Relaxed surfaces of RuN2 (Pnnm)

Miller indices refer to the conventional cell with roughly a = 4.1 Å, b = 4.9 Å, c = 2.7 Å. A slab's termination, or an adsorbate's site, needn't be the most stable one. Unless it was free, the lattice is the bulk crystal's, which may come from another functional.

A (101) slab with H added as an adsorbate (HN32Ru16), relaxed in RPBE with the first 24 atoms held:
49
Lattice="4.936 4.9432 0 -4.936 4.9432 0 0 0 21.8142" pbc="T T F"
N -0.442 4.33 6.068
N -2.026 6.801 6.068
N 2.91 6.801 6.068
N -0.442 9.273 6.068
Ru -0.047 1.393 6.304
N 0.475 3.447 6.317
Ru -2.421 3.865 6.304
Ru 2.515 3.865 6.304
N -2.943 5.919 6.317
N 1.993 5.919 6.317
Ru -0.047 6.336 6.304
N 0.475 8.391 6.317
N -0.423 0.971 8.227
N -2.045 3.442 8.227
N 2.891 3.442 8.227
N -0.423 5.914 8.227
Ru -0.011 3.037 8.579
Ru -2.457 5.508 8.579
Ru 2.479 5.508 8.579
Ru -0.011 7.98 8.579
N 1.989 2.602 8.83
N -4.457 5.073 8.83
N 0.479 5.073 8.83
N 1.989 7.545 8.83
N -0.455 2.516 10.484
N -1.982 5.005 10.493
N 2.956 4.99 10.48
N -0.462 7.45 10.489
Ru 0.022 4.548 10.734
Ru 2.473 7.045 10.728
Ru 0.019 9.495 10.744
Ru -2.444 7.008 10.802
N 0.437 1.667 11.099
N -2.889 4.136 11.084
N 2.05 4.169 11.085
N 0.448 6.613 11.081
N -1.944 6.644 12.859
Ru 0.011 1.226 12.989
Ru -2.504 3.649 12.984
Ru 2.433 3.698 12.977
N -0.474 4.111 12.988
Ru 0.052 6.175 12.995
N 2.949 6.592 12.985
N -0.465 9.064 12.988
N 0.444 3.229 13.244
N 0.45 8.175 13.241
N 2.039 5.71 13.281
N -2.876 5.716 13.472
H -2.759 5.816 14.492

A (101) slab with H added as an adsorbate (HN32Ru16), relaxed in RPBE with the first 24 atoms held:
49
Lattice="4.936 4.9432 0 -4.936 4.9432 0 0 0 21.8142" pbc="T T F"
N -0.442 4.33 6.068
N -2.026 6.801 6.068
N 2.91 6.801 6.068
N -0.442 9.273 6.068
Ru -0.047 1.393 6.304
N 0.475 3.447 6.317
Ru -2.421 3.865 6.304
Ru 2.515 3.865 6.304
N -2.943 5.919 6.317
N 1.993 5.919 6.317
Ru -0.047 6.336 6.304
N 0.475 8.391 6.317
N -0.423 0.971 8.227
N -2.045 3.442 8.227
N 2.891 3.442 8.227
N -0.423 5.914 8.227
Ru -0.011 3.037 8.579
Ru -2.457 5.508 8.579
Ru 2.479 5.508 8.579
Ru -0.011 7.98 8.579
N 1.989 2.602 8.83
N -4.457 5.073 8.83
N 0.479 5.073 8.83
N 1.989 7.545 8.83
N -0.444 2.498 10.486
N -1.997 4.98 10.484
N 2.943 4.993 10.489
N -0.459 7.448 10.471
Ru 0.006 4.549 10.726
Ru -2.473 7.037 10.749
Ru 2.47 7.026 10.732
Ru 0.008 9.533 10.77
N 0.452 1.658 11.049
N -2.901 4.149 11.095
N 2.038 4.146 11.079
N 0.44 6.617 11.071
Ru -2.546 3.688 13.013
Ru 2.368 3.675 12.995
N -0.513 4.092 12.991
Ru 0.005 6.167 12.978
N -2.06 6.57 12.999
N 2.898 6.569 13.036
N -0.516 9.052 13.086
Ru 0.004 1.184 13.162
N 0.396 3.227 13.237
N 1.971 5.702 13.236
N 0.391 8.148 13.248
N -2.961 5.688 13.282
H -0.15 1.167 14.791
